Relaxed crystal structures

Rb3InBi2 (Ibam), relaxed in r2SCAN+rVV10:
{"group": "Ibam", "cell": {"a": 8.781, "b": 15.905, "c": 7.687}, "sites": [["Rb", "4a", 0, 0, 0.25], ["Rb", "8j", 0.2049, 0.3278, 0], ["In", "4b", 0.5, 0, 0.25], ["Bi", "8j", 0.191, 0.5994, 0]]}

K3InAs2 (Ibam), relaxed in r2SCAN+rVV10:
{"group": "Ibam", "cell": {"a": 7.742, "b": 14.763, "c": 6.914}, "sites": [["K", "4a", 0, 0, 0.25], ["K", "8j", 0.2056, 0.3192, 0], ["In", "4b", 0.5, 0, 0.25], ["As", "8j", 0.1936, 0.6001, 0]]}

Cs3TlBi2 (Ibam), relaxed in r2SCAN+rVV10:
{"group": "Ibam", "cell": {"a": 9.02, "b": 16.485, "c": 7.918}, "sites": [["Cs", "4a", 0, 0, 0.25], ["Cs", "8j", 0.218, 0.3337, 0], ["Tl", "4b", 0.5, 0, 0.25], ["Bi", "8j", 0.1853, 0.6003, 0]]}

Rb3GaSb2 (Ibam), relaxed in r2SCAN+rVV10:
{"group": "Ibam", "cell": {"a": 8.773, "b": 15.099, "c": 7.332}, "sites": [["Rb", "4a", 0, 0, 0.25], ["Rb", "8j", 0.1998, 0.3271, 0], ["Ga", "4b", 0.5, 0, 0.25], ["Sb", "8j", 0.1768, 0.5896, 0]]}

Cs3InAs2 (Ibam), relaxed in r2SCAN+rVV10:
{"group": "Ibam", "cell": {"a": 8.376, "b": 15.707, "c": 7.182}, "sites": [["Cs", "4a", 0, 0, 0.25], ["Cs", "8j", 0.2217, 0.3237, 0], ["In", "4b", 0.5, 0, 0.25], ["As", "8j", 0.1746, 0.5929, 0]]}
